Relaxed structures from a DFT study of the gas-phase ligand exchange Ga(CH3)3 + AlH3 → GaH(CH3)2 + AlH2(CH3)

They can include metastable forms and fragments. Learned potentials proposed many of the starting structures.

A free molecule (2 C, 1 Ga and 7 H atoms, singlet), relaxed in ωB97X-D3(BJ):
10
pbc="F F F"
Ga -0.329 0.554 -0.366
C -0.509 -1.303 -0.995
H 0.051 -2.019 -0.375
H -1.57 -1.603 -0.998
H -0.155 -1.393 -2.036
C 0.731 0.972 1.238
H 1.753 0.571 1.133
H 0.799 2.049 1.451
H 0.288 0.472 2.116
H -1.059 1.7 -1.168

The products' complex (1 Al, 3 C, 1 Ga and 12 H atoms, singlet), relaxed in ωB97X-D3(BJ):
17
pbc="F F F"
Ga -0.364 0.112 0.911
C 1.267 -0.35 -2.598
H 1.481 0.469 -3.305
H 2.117 -0.414 -1.898
H 1.247 -1.285 -3.183
C 1.425 -0.072 1.691
H 1.694 0.83 2.262
H 1.46 -0.929 2.384
H 2.189 -0.228 0.915
C -2.101 0.403 1.771
H -2.096 1.342 2.346
H -2.91 0.458 1.027
H -2.33 -0.416 2.47
Al -0.42 -0.06 -1.669
H -1.851 0.085 -2.332
H -0.249 1.192 -0.477
H -0.559 -1.139 -0.315

An intermediate (1 Al, 3 C, 1 Ga and 12 H atoms, singlet), relaxed in ωB97X-D3(BJ):
17
pbc="F F F"
Ga 0.524 -0.115 0.344
C 0.33 -1.889 1.158
H 1.315 -2.322 1.393
H -0.192 -2.58 0.479
H -0.242 -1.831 2.097
C -1.465 0.52 -0.431
H -2.314 0.207 -1.072
H -1.785 0.134 0.552
H -1.478 1.618 -0.39
C 1.256 1.545 1.085
H 2.29 1.402 1.434
H 1.256 2.349 0.333
H 0.657 1.881 1.946
Al -0.336 -0.129 -2.078
H 1.172 -0.348 -1.256
H -0.804 -1.565 -2.558
H -0.185 1.123 -3.035
